Relaxed structures from a DFT study of MoO3 adsorbed on Mo(110)

They can include metastable forms and reference structures, such as a clean host or a free molecule. Learned potentials proposed many of the starting structures, and made any amorphous part.

A slab (Mo65O3), relaxed in rev-vdW-DF2 with the first 32 atoms held:
68
Lattice="10.9074 0 0 -3.6358 10.2836 0 0 0 22.5" pbc="T T F"
Mo 0 0 6
Mo 2.727 0 6
Mo 5.454 0 6
Mo 8.181 0 6
Mo -0.909 2.571 6
Mo 1.818 2.571 6
Mo 4.545 2.571 6
Mo 7.272 2.571 6
Mo -1.818 5.142 6
Mo 0.909 5.142 6
Mo 3.636 5.142 6
Mo 6.363 5.142 6
Mo -2.727 7.713 6
Mo 0 7.713 6
Mo 2.727 7.713 6
Mo 5.454 7.713 6
Mo 0.909 1.285 8.226
Mo 3.636 1.285 8.226
Mo 6.363 1.285 8.226
Mo 9.089 1.285 8.226
Mo 0 3.856 8.226
Mo 2.727 3.856 8.226
Mo 5.454 3.856 8.226
Mo 8.181 3.856 8.226
Mo -0.909 6.427 8.226
Mo 1.818 6.427 8.226
Mo 4.545 6.427 8.226
Mo 7.272 6.427 8.226
Mo -1.818 8.998 8.226
Mo 0.909 8.998 8.226
Mo 3.636 8.998 8.226
Mo 6.363 8.998 8.226
Mo 2.716 0.006 10.443
Mo 0.904 5.168 10.449
Mo -0.005 7.733 10.444
Mo 1.791 10.264 10.432
Mo 4.535 10.282 10.444
Mo 10.892 0.019 10.476
Mo 1.82 2.566 10.465
Mo 4.538 2.557 10.473
Mo 7.269 2.573 10.474
Mo 9.985 2.59 10.51
Mo 3.635 5.142 10.458
Mo 6.36 5.148 10.471
Mo -1.784 5.176 10.459
Mo -2.722 7.725 10.478
Mo 2.731 7.71 10.459
Mo 5.454 7.724 10.451
Mo 1.001 1.25 12.638
Mo 6.404 1.205 12.598
Mo 2.663 3.924 12.576
Mo 1.789 6.438 12.582
Mo 4.523 6.404 12.628
Mo 7.141 6.503 12.603
Mo -1.819 8.988 12.596
Mo 0.878 8.978 12.553
Mo 3.66 9.019 12.601
Mo 6.332 9.031 12.603
Mo 3.647 1.357 12.679
Mo 0.034 3.809 12.7
Mo 5.364 3.909 12.718
Mo -0.96 6.388 12.668
Mo 9.089 1.315 12.783
Mo 8.084 3.928 12.752
O -0.306 2.161 13.887
O -1.318 4.797 13.869
O 5.174 2.227 14.006
Mo 7.146 2.566 14.496

A slab (Mo65O3), relaxed in rev-vdW-DF2 with the first 32 atoms held:
68
Lattice="10.9074 0 0 -3.6358 10.2836 0 0 0 22.5" pbc="T T F"
Mo 0 0 6
Mo 2.727 0 6
Mo 5.454 0 6
Mo 8.181 0 6
Mo -0.909 2.571 6
Mo 1.818 2.571 6
Mo 4.545 2.571 6
Mo 7.272 2.571 6
Mo -1.818 5.142 6
Mo 0.909 5.142 6
Mo 3.636 5.142 6
Mo 6.363 5.142 6
Mo -2.727 7.713 6
Mo 0 7.713 6
Mo 2.727 7.713 6
Mo 5.454 7.713 6
Mo 0.909 1.285 8.226
Mo 3.636 1.285 8.226
Mo 6.363 1.285 8.226
Mo 9.089 1.285 8.226
Mo 0 3.856 8.226
Mo 2.727 3.856 8.226
Mo 5.454 3.856 8.226
Mo 8.181 3.856 8.226
Mo -0.909 6.427 8.226
Mo 1.818 6.427 8.226
Mo 4.545 6.427 8.226
Mo 7.272 6.427 8.226
Mo -1.818 8.998 8.226
Mo 0.909 8.998 8.226
Mo 3.636 8.998 8.226
Mo 6.363 8.998 8.226
Mo 5.431 0.008 10.448
Mo -1.814 5.151 10.447
Mo 0.941 5.167 10.438
Mo 4.524 10.243 10.428
Mo 2.714 0.012 10.48
Mo -0.907 2.568 10.467
Mo 1.819 2.586 10.481
Mo 4.546 2.577 10.479
Mo 7.267 2.557 10.481
Mo 3.657 5.138 10.452
Mo 6.383 5.132 10.482
Mo -0.004 7.73 10.455
Mo 2.73 7.712 10.462
Mo 5.469 7.685 10.451
Mo 8.175 7.709 10.465
Mo 7.266 10.269 10.467
Mo 3.635 8.982 12.536
Mo 3.732 1.231 12.594
Mo 9.018 1.161 12.555
Mo 5.326 3.905 12.604
Mo 0.011 4.019 12.592
Mo -0.933 6.427 12.629
Mo 1.823 6.434 12.559
Mo 4.554 6.413 12.625
Mo 7.265 6.429 12.603
Mo -1.721 8.979 12.585
Mo 0.936 9.013 12.629
Mo 6.377 1.346 12.72
Mo 2.706 3.783 12.738
Mo 8.209 3.802 12.736
Mo 6.442 9.007 12.706
Mo 0.896 1.307 12.754
O 10.33 0.355 14.01
O 7.878 2.149 14.048
O 1.204 3.012 14.038
Mo 9.993 2.55 14.32

A slab (Mo65O3), relaxed in rev-vdW-DF2 with the first 32 atoms held:
68
Lattice="10.9074 0 0 -3.6358 10.2836 0 0 0 22.5" pbc="T T F"
Mo 0 0 6
Mo 2.727 0 6
Mo 5.454 0 6
Mo 8.181 0 6
Mo -0.909 2.571 6
Mo 1.818 2.571 6
Mo 4.545 2.571 6
Mo 7.272 2.571 6
Mo -1.818 5.142 6
Mo 0.909 5.142 6
Mo 3.636 5.142 6
Mo 6.363 5.142 6
Mo -2.727 7.713 6
Mo 0 7.713 6
Mo 2.727 7.713 6
Mo 5.454 7.713 6
Mo 0.909 1.285 8.226
Mo 3.636 1.285 8.226
Mo 6.363 1.285 8.226
Mo 9.089 1.285 8.226
Mo 0 3.856 8.226
Mo 2.727 3.856 8.226
Mo 5.454 3.856 8.226
Mo 8.181 3.856 8.226
Mo -0.909 6.427 8.226
Mo 1.818 6.427 8.226
Mo 4.545 6.427 8.226
Mo 7.272 6.427 8.226
Mo -1.818 8.998 8.226
Mo 0.909 8.998 8.226
Mo 3.636 8.998 8.226
Mo 6.363 8.998 8.226
Mo 10.001 2.528 10.432
Mo 2.768 7.725 10.432
Mo 1.818 2.566 10.492
Mo 4.548 2.569 10.461
Mo 7.277 2.571 10.457
Mo 0.898 5.15 10.458
Mo 3.64 5.144 10.492
Mo 9.078 5.149 10.46
Mo 6.361 5.156 10.468
Mo -2.717 7.706 10.473
Mo -0.011 7.721 10.46
Mo 5.472 7.706 10.457
Mo -3.624 10.268 10.457
Mo -0.923 10.281 10.468
Mo 1.819 10.278 10.457
Mo 4.555 10.276 10.462
Mo 3.729 1.253 12.593
Mo 6.402 1.258 12.625
Mo 9.111 1.28 12.563
Mo 5.515 3.779 12.593
Mo 8.193 3.846 12.601
Mo -0.086 3.878 12.566
Mo 7.21 6.408 12.607
Mo 1.769 6.501 12.566
Mo 0.923 8.991 12.602
Mo 3.648 8.98 12.563
Mo 6.381 8.985 12.611
Mo -1.82 9.063 12.607
Mo 0.983 1.359 12.722
Mo 4.5 6.334 12.722
Mo 2.883 3.746 12.751
Mo -0.977 6.475 12.804
O 1.291 3.107 14.002
O 2.955 5.46 14.002
Mo 0.829 5.199 14.48
O -0.617 6.22 14.863

A slab (Mo65O3), relaxed in rev-vdW-DF2 with the first 32 atoms held:
68
Lattice="10.9074 0 0 -3.6358 10.2836 0 0 0 22.5" pbc="T T F"
Mo 0 0 6
Mo 2.727 0 6
Mo 5.454 0 6
Mo 8.181 0 6
Mo -0.909 2.571 6
Mo 1.818 2.571 6
Mo 4.545 2.571 6
Mo 7.272 2.571 6
Mo -1.818 5.142 6
Mo 0.909 5.142 6
Mo 3.636 5.142 6
Mo 6.363 5.142 6
Mo -2.727 7.713 6
Mo 0 7.713 6
Mo 2.727 7.713 6
Mo 5.454 7.713 6
Mo 0.909 1.285 8.226
Mo 3.636 1.285 8.226
Mo 6.363 1.285 8.226
Mo 9.089 1.285 8.226
Mo 0 3.856 8.226
Mo 2.727 3.856 8.226
Mo 5.454 3.856 8.226
Mo 8.181 3.856 8.226
Mo -0.909 6.427 8.226
Mo 1.818 6.427 8.226
Mo 4.545 6.427 8.226
Mo 7.272 6.427 8.226
Mo -1.818 8.998 8.226
Mo 0.909 8.998 8.226
Mo 3.636 8.998 8.226
Mo 6.363 8.998 8.226
Mo 0.94 5.153 10.437
Mo 4.545 10.251 10.437
Mo 5.457 0.001 10.451
Mo -0.905 2.568 10.48
Mo 1.827 2.574 10.488
Mo 4.548 2.582 10.468
Mo 7.261 2.583 10.457
Mo 3.652 5.137 10.462
Mo 6.367 5.139 10.465
Mo 9.074 5.148 10.457
Mo 0 7.709 10.451
Mo 2.735 7.707 10.465
Mo 5.464 7.699 10.462
Mo 8.172 7.706 10.467
Mo -0.903 10.28 10.457
Mo 7.272 10.274 10.488
Mo 3.705 1.218 12.593
Mo 6.375 1.278 12.618
Mo 8.969 1.325 12.586
Mo 5.422 3.829 12.597
Mo -0.077 3.957 12.586
Mo -0.898 6.418 12.618
Mo 1.835 6.42 12.564
Mo 4.559 6.417 12.607
Mo 7.287 6.467 12.597
Mo -1.731 8.956 12.593
Mo 0.93 8.983 12.618
Mo 3.648 8.985 12.564
Mo 1.057 1.181 12.723
Mo 2.688 3.763 12.699
Mo 8.182 3.855 12.682
Mo 6.437 9.066 12.699
O 10.321 0.524 13.996
O 1.129 2.949 13.996
Mo -0.787 2.485 14.676
O 9.191 3.142 15.936

A slab (Mo65O3), relaxed in rev-vdW-DF2 with the first 32 atoms held:
68
Lattice="10.9074 0 0 -3.6358 10.2836 0 0 0 22.5" pbc="T T F"
Mo 0 0 6
Mo 2.727 0 6
Mo 5.454 0 6
Mo 8.181 0 6
Mo -0.909 2.571 6
Mo 1.818 2.571 6
Mo 4.545 2.571 6
Mo 7.272 2.571 6
Mo -1.818 5.142 6
Mo 0.909 5.142 6
Mo 3.636 5.142 6
Mo 6.363 5.142 6
Mo -2.727 7.713 6
Mo 0 7.713 6
Mo 2.727 7.713 6
Mo 5.454 7.713 6
Mo 0.909 1.285 8.226
Mo 3.636 1.285 8.226
Mo 6.363 1.285 8.226
Mo 9.089 1.285 8.226
Mo 0 3.856 8.226
Mo 2.727 3.856 8.226
Mo 5.454 3.856 8.226
Mo 8.181 3.856 8.226
Mo -0.909 6.427 8.226
Mo 1.818 6.427 8.226
Mo 4.545 6.427 8.226
Mo 7.272 6.427 8.226
Mo -1.818 8.998 8.226
Mo 0.909 8.998 8.226
Mo 3.636 8.998 8.226
Mo 6.363 8.998 8.226
Mo 0.912 5.139 10.443
Mo 3.65 5.099 10.44
Mo -2.702 7.76 10.44
Mo 0.024 0.006 10.461
Mo 2.752 0.012 10.451
Mo 5.459 0.004 10.462
Mo 8.181 0.001 10.475
Mo 1.82 2.563 10.471
Mo 4.546 2.557 10.457
Mo 7.247 2.582 10.487
Mo 9.997 2.565 10.457
Mo -1.813 5.127 10.464
Mo 6.344 5.136 10.462
Mo 0.001 7.722 10.465
Mo 2.735 7.726 10.459
Mo 5.482 7.729 10.474
Mo 0.895 1.258 12.582
Mo 3.646 1.257 12.603
Mo 6.357 1.281 12.602
Mo 9.095 1.266 12.607
Mo 0.01 3.828 12.619
Mo 8.23 3.847 12.609
Mo 2.754 3.853 12.562
Mo -0.764 6.345 12.597
Mo 1.814 6.418 12.602
Mo 7.436 6.386 12.613
Mo 4.449 6.457 12.593
Mo 0.881 8.981 12.598
Mo -1.87 8.932 12.695
Mo 3.585 9.027 12.679
Mo 6.296 9.036 12.724
Mo 5.5 3.929 12.89
O 7.632 8.054 13.942
O 4.92 7.994 13.994
Mo 5.972 6.135 14.531
O 5.499 4.384 14.867
